Relaxed structures: Fm-3m KF(100) on Pnma Cd2GeAs4(001)

4 cells of KF(100) on 1 of Cd2GeAs4(001), with [01-1] along [100]; the film is strained by −0.6% and −3.1% in the plane and +0.9% along its normal. The learned potential PET-MAD placed the film on the substrate, for up to three pairs of terminations. DFT then relaxed up to 6 Å on each side of the interface, with the rest of the substrate held and the rest of the film rigid, and the same atoms of each slab alone.

The interface (32 As, 16 Cd, 28 F, 8 Ge and 28 K atoms), relaxed in r2SCAN+rVV10:
112
Lattice="7.2303 0 0 0 7.4164 0 0 0 56" pbc="T T F"
As 0.278 3.783 6.574
As 0.272 7.347 6.57
Cd 2.626 0.001 7.706
Cd 2.626 3.703 7.716
Ge 6.765 1.857 7.879
As 6.484 5.564 7.918
As 4.38 1.853 8.452
As 2.921 5.564 9.622
As 0.808 1.851 9.997
Ge 0.538 5.564 10.029
Cd 4.314 3.505 10.65
Cd 4.308 0.211 10.651
As 6.898 0.083 11.226
As 6.901 3.625 11.224
As 3.29 0.098 13.105
As 3.29 3.61 13.105
Cd 0.666 0.19 13.677
Cd 0.666 3.518 13.677
Ge 4.191 5.562 14.28
As 4.443 1.854 14.351
As 6.555 5.562 14.82
As 0.675 1.854 15.846
As 2.787 5.562 16.314
Ge 3.039 1.854 16.385
Cd 6.564 3.898 16.988
Cd 6.564 7.226 16.988
As 3.94 3.806 17.561
As 3.94 7.318 17.561
As 0.325 3.806 19.47
As 0.325 7.318 19.47
Cd 2.949 3.898 20.042
Cd 2.949 7.226 20.042
Ge 6.654 1.854 20.646
As 6.402 5.562 20.717
As 4.29 1.854 21.185
As 2.94 5.562 22.211
As 0.828 1.854 22.679
Ge 0.576 5.562 22.75
Cd 4.281 0.19 23.353
Cd 4.281 3.518 23.353
As 6.905 0.098 23.926
As 6.905 3.61 23.926
As 3.276 0.103 25.816
As 3.277 3.604 25.816
Cd 0.674 0.265 26.406
Cd 0.675 3.442 26.406
Ge 4.173 5.562 26.979
As 4.403 1.853 27.081
As 6.55 5.561 27.395
As 0.739 1.853 28.664
As 2.864 5.56 29.082
Ge 3.13 1.852 29.188
Cd 6.241 3.764 29.378
Cd 6.241 7.358 29.378
As 3.854 3.804 30.476
As 3.855 7.316 30.475
K 1.992 0.002 33.445
F 0.173 1.856 33.443
K 1.992 3.711 33.446
F 0.172 5.564 33.396
K 5.599 0.001 33.501
F 3.804 1.856 33.509
K 5.599 3.712 33.501
F 3.8 5.564 33.574
F 1.986 0.003 36.106
F 5.617 0.002 36.125
K 0.189 1.856 36.109
K 3.798 1.856 36.127
F 1.986 3.709 36.107
F 5.617 3.71 36.125
K 0.19 5.564 36.097
K 3.797 5.564 36.149
K 1.999 0.003 38.778
K 5.614 0.003 38.778
F 0.191 1.857 38.778
F 3.806 1.857 38.778
K 1.999 3.711 38.778
K 5.614 3.711 38.778
F 0.191 5.565 38.778
F 3.806 5.565 38.778
F 1.999 0.003 41.439
F 5.614 0.003 41.439
K 0.191 1.857 41.439
K 3.806 1.857 41.439
F 1.999 3.711 41.439
F 5.614 3.711 41.439
K 0.191 5.565 41.439
K 3.806 5.565 41.439
K 1.999 0.003 44.1
K 5.614 0.003 44.1
F 0.191 1.857 44.1
F 3.806 1.857 44.1
K 1.999 3.711 44.1
K 5.614 3.711 44.1
F 0.191 5.565 44.1
F 3.806 5.565 44.1
F 2.004 0.008 46.773
F 5.619 0.008 46.773
K 0.2 1.864 46.763
K 3.815 1.864 46.763
F 2.004 3.717 46.773
F 5.619 3.717 46.773
K 0.2 5.572 46.763
K 3.815 5.572 46.763
K 1.999 0.002 49.429
K 5.614 0.002 49.429
F 0.191 1.855 49.405
F 3.806 1.855 49.405
K 1.999 3.71 49.429
K 5.614 3.71 49.429
F 0.191 5.564 49.405
F 3.806 5.564 49.405

The strained slab of Fm-3m KF(100) alone (28 F and 28 K atoms), relaxed in r2SCAN+rVV10:
56
Lattice="7.2303 0 0 0 7.4164 0 0 0 30.24" pbc="T T F"
K 2.013 0.004 7.131
K 5.628 0.004 7.131
F 0.205 1.858 7.148
F 3.82 1.858 7.148
K 2.013 3.712 7.131
K 5.628 3.712 7.131
F 0.205 5.566 7.148
F 3.82 5.566 7.148
F 2.012 0.004 9.792
F 5.627 0.004 9.792
K 0.205 1.858 9.797
K 3.82 1.858 9.797
F 2.012 3.713 9.792
F 5.627 3.713 9.792
K 0.205 5.566 9.797
K 3.82 5.566 9.797
K 2.013 0.004 12.458
K 5.628 0.004 12.458
F 0.205 1.858 12.458
F 3.82 1.858 12.458
K 2.013 3.712 12.458
K 5.628 3.712 12.458
F 0.205 5.566 12.458
F 3.82 5.566 12.458
F 2.013 0.004 15.119
F 5.628 0.004 15.119
K 0.205 1.858 15.119
K 3.82 1.858 15.119
F 2.013 3.712 15.119
F 5.628 3.712 15.119
K 0.205 5.566 15.119
K 3.82 5.566 15.119
K 2.013 0.004 17.781
K 5.628 0.004 17.781
F 0.205 1.858 17.781
F 3.82 1.858 17.781
K 2.013 3.712 17.781
K 5.628 3.712 17.781
F 0.205 5.566 17.781
F 3.82 5.566 17.781
K 0.214 1.865 20.443
K 3.829 1.865 20.443
K 0.214 5.573 20.443
K 3.829 5.573 20.443
F 2.018 0.01 20.453
F 5.634 0.01 20.453
F 2.018 3.718 20.453
F 5.634 3.718 20.453
K 2.013 0.003 23.109
K 5.628 0.003 23.109
F 0.205 1.857 23.086
F 3.821 1.857 23.086
K 2.013 3.712 23.109
K 5.628 3.712 23.109
F 0.205 5.565 23.086
F 3.821 5.565 23.086
